Relaxed structures: Fm-3m HfC(100) on P63/mmc Ta4AlC3(0001)

5 cells of HfC(100) on 6 of Ta4AlC3(0001), with [011] along [11-20]; the film is strained by −1.1% and −4.8% in the plane and +1.0% along its normal. The learned potential PET-MAD placed the film on the substrate, for up to three pairs of terminations. DFT then relaxed up to 6 Å on each side of the interface, with the rest of the substrate held and the rest of the film rigid, and the same atoms of each slab alone.

The interface (6 Al, 43 C, 25 Hf and 24 Ta atoms), relaxed in r2SCAN+rVV10:
98
Lattice="3.1185 0 0 0 16.204 0 0 0 34.56" pbc="T T F"
Al 1.56 0.896 6.514
Al 0 3.597 6.514
Al 1.56 6.297 6.514
Al 0 8.998 6.514
Al 1.56 11.698 6.514
Al 0 14.399 6.514
Ta 3.115 0.004 8.707
Ta 1.556 2.704 8.707
Ta 3.115 5.405 8.707
Ta 1.556 8.106 8.707
Ta 3.115 10.806 8.707
Ta 1.556 13.507 8.707
C 3.116 1.801 9.901
C 1.557 4.502 9.901
C 3.116 7.203 9.901
C 1.557 9.903 9.901
C 3.116 12.604 9.901
C 1.557 15.305 9.901
Ta 1.558 0.899 11.187
Ta 3.117 3.6 11.187
Ta 1.558 6.3 11.187
Ta 3.117 9.001 11.187
Ta 1.558 11.702 11.187
Ta 3.117 14.402 11.187
C 1.558 2.679 12.527
C 3.117 5.376 12.491
C 1.558 8.108 12.459
C 3.117 10.827 12.497
C 1.558 13.516 12.533
C 3.117 16.201 12.555
Ta 1.558 4.463 13.849
Ta 3.117 7.196 13.766
Ta 1.558 9.921 13.777
Ta 3.117 1.79 13.93
Ta 3.117 12.616 13.894
Ta 1.558 15.276 13.931
C 1.558 6.316 14.971
C 3.117 8.963 14.96
C 1.558 0.952 15.243
C 3.117 3.659 15.169
C 1.558 11.659 15.153
C 3.117 14.364 15.219
Ta 1.558 8.109 16.198
Ta 3.117 5.624 16.258
Ta 3.117 10.558 16.291
Ta 3.117 0.001 16.402
Ta 1.558 2.861 16.445
Ta 1.558 13.372 16.435
C 1.558 6.463 18.009
C 1.558 9.784 17.953
C 1.558 0.014 18.405
Hf 3.117 8.112 18.655
C 1.558 3.197 18.751
C 1.558 13.04 18.752
Hf 3.117 1.609 18.899
Hf 3.117 4.75 18.854
Hf 3.117 11.496 18.855
Hf 3.117 14.627 18.915
C 3.117 8.121 20.963
C 3.117 1.626 21.116
Hf 1.558 3.248 21.147
C 3.117 4.893 21.061
C 3.117 11.349 21.066
C 3.117 14.613 21.116
Hf 1.558 0.021 21.206
Hf 1.558 6.511 21.165
Hf 1.558 9.733 21.168
Hf 1.558 12.989 21.153
C 1.558 0.019 23.452
Hf 3.117 1.639 23.452
C 1.558 3.26 23.452
Hf 3.117 4.88 23.452
C 1.558 6.5 23.452
Hf 3.117 8.121 23.452
C 1.558 9.741 23.452
Hf 3.117 11.362 23.452
C 1.558 12.982 23.452
Hf 3.117 14.602 23.452
Hf 1.558 0.019 25.747
Hf 1.558 3.26 25.747
Hf 1.558 6.501 25.747
Hf 1.558 9.741 25.747
Hf 1.558 12.982 25.747
C 3.115 1.637 25.811
C 3.115 4.878 25.811
C 3.115 8.119 25.811
C 3.115 11.359 25.811
C 3.115 14.6 25.811
Hf 3.116 1.638 28.033
Hf 3.116 4.879 28.033
Hf 3.116 8.12 28.033
Hf 3.116 11.361 28.033
Hf 3.116 14.601 28.033
C 1.557 0.016 28.127
C 1.557 3.257 28.127
C 1.557 6.498 28.127
C 1.557 9.739 28.127
C 1.557 12.98 28.127

The strained slab of Fm-3m HfC(100) alone (25 C and 25 Hf atoms), relaxed in r2SCAN+rVV10:
50
Lattice="3.1185 0 0 0 16.204 0 0 0 22.4" pbc="T T F"
C 1.56 0.016 6.508
C 1.56 3.257 6.508
C 1.56 6.498 6.508
C 1.56 9.739 6.508
C 1.56 12.979 6.508
Hf 0.001 1.638 6.59
Hf 0.001 4.879 6.591
Hf 0.001 8.12 6.591
Hf 0.001 11.36 6.59
Hf 0.001 14.601 6.59
C 0.001 1.637 8.845
C 0.001 4.878 8.845
C 0.001 8.119 8.845
C 0.001 11.36 8.845
C 0.001 14.601 8.845
Hf 1.56 0.017 8.879
Hf 1.56 3.258 8.879
Hf 1.56 6.499 8.878
Hf 1.56 9.739 8.878
Hf 1.56 12.98 8.878
C 1.56 0.017 11.2
Hf 0.001 1.637 11.2
C 1.56 3.258 11.2
Hf 0.001 4.878 11.2
C 1.56 6.499 11.2
Hf 0.001 8.119 11.2
C 1.56 9.739 11.2
Hf 0.001 11.36 11.2
C 1.56 12.98 11.2
Hf 0.001 14.601 11.2
Hf 1.561 0.017 13.496
Hf 1.561 3.258 13.496
Hf 1.561 6.499 13.496
Hf 1.561 9.74 13.496
Hf 1.561 12.98 13.496
C 3.118 1.635 13.559
C 3.118 4.876 13.559
C 3.118 8.117 13.559
C 3.118 11.358 13.559
C 3.118 14.598 13.559
Hf 0.001 1.637 15.781
Hf 0.001 4.877 15.781
Hf 0.001 8.118 15.781
Hf 0.001 11.359 15.781
Hf 0.001 14.6 15.781
C 1.559 0.014 15.876
C 1.559 3.255 15.876
C 1.559 6.496 15.876
C 1.559 9.737 15.876
C 1.559 12.978 15.876

The interface (6 Al, 43 C, 25 Hf and 24 Ta atoms), relaxed in r2SCAN+rVV10:
98
Lattice="3.1185 0 0 0 16.204 0 0 0 34.56" pbc="T T F"
Ta 0.001 0.004 6.633
Ta 1.56 2.704 6.633
Ta 0.001 5.405 6.633
Ta 1.56 8.106 6.633
Ta 0.001 10.806 6.633
Ta 1.56 13.507 6.633
C 1.562 0.903 7.835
C 0.003 3.604 7.835
C 1.562 6.305 7.835
C 0.003 9.005 7.835
C 1.562 11.706 7.835
C 0.003 14.407 7.835
Ta 0.004 1.803 9.117
Ta 1.563 4.503 9.117
Ta 0.004 7.204 9.117
Ta 1.563 9.905 9.117
Ta 0.004 12.605 9.117
Ta 1.563 15.306 9.117
C 0.002 0 10.443
C 1.561 2.7 10.443
C 0.002 5.401 10.443
C 1.561 8.102 10.443
C 0.002 10.802 10.443
C 1.561 13.503 10.443
Ta 0.002 9.007 11.71
Ta 1.561 11.716 11.736
Ta 1.561 0.894 11.832
Ta 0.002 3.587 11.81
Ta 1.561 6.276 11.771
Ta 0.002 14.418 11.785
C 1.561 9.908 12.949
C 0.002 7.171 13.004
C 0.003 12.637 13.005
C 0.002 1.781 13.14
C 1.561 4.519 13.093
C 1.561 15.303 13.107
Ta 1.561 8.118 14.117
Ta 0.002 10.816 14.131
Ta 1.562 13.441 14.217
Ta 1.561 2.711 14.305
Ta 0.002 5.439 14.366
Ta 0.002 16.164 14.42
Al 0.001 9.145 16.083
Al 1.56 11.428 16.431
Al 1.559 1.194 16.595
Al 1.559 4.309 16.602
Al 1.557 14.456 16.627
Al 1.56 7.161 16.653
C 1.559 10.965 18.513
C 1.559 1.21 18.635
C 1.559 4.394 18.641
C 1.559 14.201 18.633
C 1.559 7.627 18.691
Hf 3.118 2.804 18.811
Hf 0 6.013 18.802
Hf 0 9.284 18.78
Hf 3.118 12.577 18.791
Hf 3.118 15.815 18.779
C 0 2.813 20.999
C 0 6.042 21.027
C 0 9.305 20.995
C 3.118 12.546 20.981
C 3.118 15.787 21.013
Hf 1.559 1.188 21.084
Hf 1.559 4.436 21.088
Hf 1.559 7.669 21.056
Hf 1.559 10.923 21.079
Hf 1.559 14.177 21.071
C 1.559 1.196 23.378
Hf 3.118 2.817 23.378
C 1.559 4.437 23.378
Hf 3.118 6.057 23.378
C 1.559 7.678 23.378
Hf 3.118 9.298 23.378
C 1.559 10.919 23.378
Hf 3.118 12.539 23.378
C 1.559 14.159 23.378
Hf 3.118 15.78 23.378
Hf 1.559 1.196 25.674
C 3.116 2.814 25.737
Hf 1.559 4.437 25.674
C 3.116 6.055 25.737
Hf 1.559 7.678 25.674
C 3.116 9.296 25.737
Hf 1.559 10.919 25.674
C 3.116 12.537 25.737
Hf 1.559 14.159 25.674
C 3.116 15.778 25.737
Hf 3.118 2.816 27.959
Hf 3.118 6.056 27.959
Hf 3.118 9.297 27.959
Hf 3.118 12.538 27.959
Hf 3.118 15.779 27.959
C 1.558 1.194 28.053
C 1.558 4.434 28.053
C 1.558 7.675 28.053
C 1.558 10.916 28.053
C 1.558 14.157 28.053
